Relaxed point defects in Be4Se3S (P-43m)

Each is one defect in a periodic cell, named by the atoms that it adds and removes. Nearby atoms may have rearranged, and its site needn't be the most stable one. Unless it was free, the lattice is the bulk crystal's, which may come from another functional.

Li in place of one Be atom (Be63LiS16Se48, charge -1), relaxed in r2SCAN:
128
Lattice="10.1776 10.1776 0 10.1776 0 -10.1776 0 10.1776 -10.1776" pbc="T T T"
Li 11.38 11.38 -19.16
Be 19.1 19.1 -19.158
Be 14.041 14.04 -19.141
Be 16.5 16.501 -19.125
Se 10.179 7.641 -17.812
Se 7.642 10.179 -17.812
Se 15.27 12.726 -17.806
Se 12.726 15.269 -17.806
Be 11.448 8.945 -16.506
Be 8.945 11.448 -16.506
Be 14.039 11.394 -16.495
Be 11.394 14.039 -16.495
Be 16.505 14.027 -16.507
Be 14.027 16.505 -16.507
Be 19.126 16.51 -16.51
Be 16.509 19.127 -16.51
Se 7.639 7.639 -15.266
S 10.182 10.181 -15.265
Se 12.726 12.725 -15.263
S 15.27 15.269 -15.261
Be 11.423 6.326 -14.031
Be 8.95 8.949 -14.032
Be 14.031 8.937 -14.033
Be 6.326 11.424 -14.031
Be 11.417 11.417 -14.037
Be 16.5 11.409 -14.034
Be 8.937 14.031 -14.033
Be 14.026 14.027 -14.028
Be 19.127 14.023 -14.023
Be 11.409 16.5 -14.035
Be 16.508 16.508 -14.025
Be 14.023 19.126 -14.023
Se 10.18 2.541 -12.711
Se 7.639 5.087 -12.713
Se 5.089 7.639 -12.714
Se 10.183 7.635 -12.718
Se 2.541 10.179 -12.711
Se 7.635 10.181 -12.718
Se 12.724 10.177 -12.722
Se 10.177 12.724 -12.721
Se 15.267 12.721 -12.716
Se 12.721 15.266 -12.715
Be 11.449 3.851 -11.412
Be 8.951 6.323 -11.406
Be 14.031 6.325 -11.421
Be 11.419 8.941 -11.416
Be 16.499 8.932 -11.426
Be 6.323 8.951 -11.405
Be 8.941 11.419 -11.415
Be 14.03 11.412 -11.417
Be 19.102 11.375 -11.433
Be 3.85 11.45 -11.411
Be 6.324 14.032 -11.42
Be 11.411 14.03 -11.416
Be 16.51 14.023 -11.406
Be 8.931 16.499 -11.426
Be 14.023 16.51 -11.406
Be 11.375 19.102 -11.433
Se 7.642 2.539 -10.175
S 5.087 5.087 -10.172
S 10.183 5.087 -10.171
Se 2.54 7.643 -10.174
Se 7.636 7.635 -10.172
Se 12.725 7.632 -10.177
S 5.088 10.183 -10.171
S 10.18 10.179 -10.174
S 15.268 10.174 -10.18
Se 7.632 12.725 -10.178
Se 12.722 12.722 -10.177
S 10.173 15.268 -10.179
Be 8.947 3.848 -8.907
Be 6.326 6.326 -8.932
Be 11.418 6.319 -8.939
Be 3.849 8.947 -8.907
Be 8.94 8.941 -8.937
Be 14.031 8.94 -8.944
Be 6.319 11.419 -8.939
Be 11.417 11.417 -8.94
Be 16.515 11.412 -8.944
Be 8.939 14.03 -8.944
Be 14.028 14.028 -8.937
Be 11.412 16.515 -8.944
Se 5.093 2.542 -7.634
Se 10.131 2.618 -7.556
Se 2.542 5.093 -7.634
Se 7.621 5.097 -7.628
Se 5.097 7.62 -7.628
Se 10.178 7.633 -7.63
Se 15.267 7.637 -7.632
Se 2.617 10.13 -7.556
Se 7.632 10.177 -7.629
Se 12.722 10.176 -7.631
Se 10.177 12.722 -7.632
Se 7.637 15.267 -7.632
Be 6.325 3.853 -6.326
Be 3.853 6.325 -6.325
Be 8.937 6.324 -6.326
Be 6.323 8.937 -6.326
Be 11.411 8.941 -6.326
Be 8.94 11.413 -6.326
Be 14.029 11.419 -6.328
Be 11.419 14.029 -6.328
S 5.087 0.004 -5.089
Se 2.543 2.542 -5.084
Se 7.621 2.548 -5.079
S 0.004 5.087 -5.089
S 5.09 5.089 -5.088
S 10.174 5.102 -5.075
Se 2.549 7.621 -5.078
Se 7.629 7.629 -5.094
Se 12.721 7.638 -5.088
S 5.102 10.173 -5.074
S 10.173 10.175 -5.085
Se 7.638 12.721 -5.087
Be 3.854 3.854 -3.855
Be 6.325 6.326 -3.855
Be 8.931 8.931 -3.858
Be 11.413 11.413 -3.842
Se 5.099 2.549 -2.556
Se 2.549 5.099 -2.556
Se 10.168 7.609 -2.567
Se 7.61 10.167 -2.568
Se 7.629 5.084 -2.549
Se 5.085 7.629 -2.548
S 10.06 10.06 -0.114
Se 2.62 2.621 -0.047
S 5.103 5.104 -0.004
Se 7.61 7.609 -0.01
